Relaxed structures: P6/mmm ZrB2(10-11) on P42/mnm GeO2(110)

4 cells of ZrB2(10-11) on 3 of GeO2(110), with [1-210] along [1-10]; the film is strained by −1.7% and −3.8% in the plane and +0.5% along its normal. The learned potential PET-MAD placed the film on the substrate, for up to three pairs of terminations. DFT then relaxed up to 6 Å on each side of the interface, with the rest of the substrate held and the rest of the film rigid, and the same atoms of each slab alone.

The interface (48 B, 36 Ge, 72 O and 24 Zr atoms), relaxed in r2SCAN+rVV10:
180
Lattice="0 6.2219 0 -8.6258 0 0 0 0 44.8" pbc="T T F"
O -5.753 0.003 6.867
O -2.878 0.003 6.867
O -0.003 0.003 6.867
Ge -7.191 6.22 7.942
Ge -4.315 6.22 7.942
Ge -1.44 6.22 7.942
O -7.189 1.957 7.966
O -4.314 1.957 7.966
O -1.438 1.957 7.966
O -7.19 4.259 7.956
O -4.315 4.259 7.956
O -1.44 4.259 7.956
Ge -5.752 3.109 8.252
Ge -2.877 3.109 8.252
Ge -0.002 3.109 8.252
O -5.75 6.217 9.308
O -2.875 6.217 9.308
O 0 6.217 9.308
O -5.751 3.111 10.049
O -2.876 3.111 10.049
O -0.001 3.111 10.049
O -7.189 1.223 11.233
O -4.313 1.223 11.233
O -1.438 1.223 11.233
O -7.188 4.997 11.238
O -4.313 4.997 11.238
O -1.438 4.997 11.238
Ge -5.751 6.221 11.18
Ge -2.876 6.221 11.18
Ge 0 6.221 11.18
Ge -7.188 3.11 11.288
Ge -4.313 3.11 11.288
Ge -1.438 3.11 11.288
O -5.751 3.111 12.445
O -2.875 3.111 12.445
O 0 3.111 12.445
O -5.751 0 13.136
O -2.875 0 13.136
O 0 0 13.136
Ge -7.188 0 14.346
Ge -4.313 0 14.346
Ge -1.438 0 14.346
O -7.188 1.901 14.346
O -4.313 1.901 14.346
O -1.438 1.901 14.346
Ge -5.751 3.111 14.346
Ge -2.875 3.111 14.346
Ge 0 3.111 14.346
O -7.188 4.321 14.346
O -4.313 4.321 14.346
O -1.438 4.321 14.346
O -5.751 0 15.556
O -2.875 0 15.556
O 0 0 15.556
O -5.751 3.111 16.247
O -2.875 3.111 16.247
O 0 3.111 16.247
Ge -5.751 0 17.457
Ge -2.875 0 17.457
Ge 0 0 17.457
O -7.188 1.21 17.457
O -4.313 1.21 17.457
O -1.438 1.21 17.457
Ge -7.188 3.111 17.457
Ge -4.313 3.111 17.457
Ge -1.438 3.111 17.457
O -7.188 5.012 17.457
O -4.313 5.012 17.457
O -1.438 5.012 17.457
O -5.751 3.111 18.667
O -2.875 3.111 18.667
O 0 3.111 18.667
O -5.751 0 19.358
O -2.875 0 19.358
O 0 0 19.358
Ge -7.231 0 20.549
Ge -4.263 0 20.533
Ge -5.75 3.111 20.536
Ge -2.89 3.111 20.547
O -7.179 1.905 20.582
O -4.325 1.912 20.564
O -1.451 1.911 20.598
Ge -0.004 3.111 20.556
O -7.179 4.317 20.582
O -4.325 4.31 20.564
O -1.451 4.311 20.598
Ge -1.466 0 20.706
O -5.713 0 21.725
O -2.945 0 21.794
O -8.603 0 21.851
O -8.603 3.111 22.438
O -5.714 3.111 22.502
O -2.947 3.111 22.508
Ge -5.73 0 23.473
Ge -1.441 3.111 23.597
O -7.049 1.237 23.74
O -1.561 1.252 23.729
Ge -7.17 3.111 23.676
Ge -4.32 3.111 23.687
O -7.049 4.985 23.739
O -1.561 4.97 23.729
Ge -8.617 0 24.011
O -4.381 1.178 24.035
O -4.381 5.045 24.035
Ge -2.819 0 24.318
O -0.018 3.111 24.784
O -5.569 3.111 25.046
O -2.925 3.111 24.997
B -2.853 0 26.478
B -2.756 3.111 26.465
Zr -4.845 1.595 26.606
Zr -4.845 4.628 26.607
Zr -0.394 0 26.821
B -7.232 1.546 26.821
Zr -0.367 3.111 26.841
B -7.232 4.677 26.821
B -2.326 1.552 27.196
B -2.326 4.67 27.196
B -6.622 0 27.274
B -6.703 3.111 27.378
B -5.528 0 28.685
B -1.236 1.555 28.673
B -5.534 3.111 28.682
B -1.236 4.668 28.673
Zr -3.112 0 29.003
Zr -3.125 3.111 29.005
Zr -7.422 1.553 29.154
Zr -7.422 4.67 29.153
B -0.692 0 29.398
B -4.981 1.555 29.37
B -0.7 3.111 29.41
B -4.981 4.668 29.37
B -8.246 0 30.905
B -3.902 1.557 30.856
B -8.241 3.111 30.902
B -3.902 4.665 30.856
Zr -5.778 0 31.248
Zr -1.489 1.555 31.238
Zr -5.783 3.111 31.249
Zr -1.489 4.668 31.238
B -3.365 0 31.605
B -7.678 1.556 31.605
B -3.365 3.111 31.605
B -7.678 4.667 31.605
B -2.29 0 33.058
B -6.603 1.556 33.058
B -2.29 3.111 33.058
B -6.603 4.667 33.058
Zr -8.496 0 33.416
Zr -4.183 1.556 33.416
Zr -8.496 3.111 33.416
Zr -4.183 4.667 33.416
B -6.066 0.001 33.773
B -1.753 1.556 33.773
B -6.066 3.112 33.773
B -1.753 4.667 33.773
B -4.987 -0.001 35.248
B -0.674 1.555 35.248
B -4.987 3.11 35.248
B -0.674 4.666 35.248
Zr -6.869 1.554 35.564
Zr -2.556 3.11 35.564
Zr -6.869 4.665 35.564
Zr -2.556 6.221 35.564
B -0.126 0 35.95
B -4.438 1.555 35.95
B -0.126 3.111 35.95
B -4.438 4.666 35.95
B -7.641 0 37.491
B -3.329 1.555 37.491
B -7.641 3.111 37.491
B -3.329 4.666 37.491
Zr -5.223 0 37.756
Zr -0.91 1.555 37.756
Zr -5.223 3.111 37.756
Zr -0.91 4.666 37.756
B -7.051 1.554 38.003
B -2.739 3.11 38.003
B -7.051 4.665 38.003
B -2.739 6.221 38.003

The strained slab of P6/mmm ZrB2(10-11) alone (48 B and 24 Zr atoms), relaxed in r2SCAN+rVV10:
72
Lattice="0 6.2219 0 -8.6258 0 0 0 0 25.6" pbc="T T F"
B -3.022 0 7.138
B -7.335 1.555 7.138
B -3.022 3.111 7.138
B -7.335 4.666 7.138
Zr -0.51 0 7.303
Zr -4.823 1.555 7.303
Zr -0.51 3.111 7.303
Zr -4.823 4.666 7.303
B -6.739 -0.001 7.672
B -2.426 1.555 7.672
B -6.739 3.111 7.672
B -2.426 4.666 7.672
B -5.617 0 9.143
B -1.304 1.555 9.143
B -5.617 3.111 9.143
B -1.304 4.666 9.143
Zr -3.183 0 9.554
Zr -7.496 1.555 9.554
Zr -3.183 3.111 9.554
Zr -7.496 4.666 9.554
B -0.748 0 9.855
B -5.061 1.555 9.855
B -0.748 3.111 9.855
B -5.061 4.666 9.855
B -8.293 0 11.355
B -3.98 1.555 11.355
B -8.293 3.111 11.355
B -3.98 4.666 11.355
Zr -5.855 0 11.71
Zr -1.542 1.555 11.71
Zr -5.855 3.111 11.71
Zr -1.542 4.666 11.71
B -3.426 0 12.075
B -7.739 1.555 12.075
B -3.426 3.111 12.075
B -7.739 4.666 12.075
B -2.351 0 13.529
B -6.664 1.555 13.529
B -2.351 3.111 13.529
B -6.664 4.666 13.529
Zr -8.557 0 13.886
Zr -4.244 1.555 13.886
Zr -8.557 3.111 13.886
Zr -4.244 4.666 13.886
B -6.127 0 14.244
B -1.814 1.556 14.244
B -6.127 3.111 14.244
B -1.814 4.667 14.244
B -0.735 1.554 15.719
B -5.048 3.11 15.719
B -0.735 4.665 15.719
B -5.048 6.221 15.719
Zr -6.93 1.554 16.035
Zr -2.617 3.109 16.035
Zr -6.93 4.665 16.035
Zr -2.617 6.22 16.035
B -4.5 1.555 16.421
B -0.187 3.11 16.421
B -4.5 4.666 16.421
B -0.187 6.221 16.421
B -3.39 1.554 17.962
B -7.703 3.11 17.962
B -3.39 4.665 17.962
B -7.703 6.221 17.962
Zr -0.971 1.555 18.226
Zr -5.284 3.11 18.226
Zr -0.971 4.666 18.226
Zr -5.284 6.221 18.226
B -7.113 1.554 18.473
B -2.8 3.109 18.473
B -7.113 4.665 18.473
B -2.8 6.22 18.473
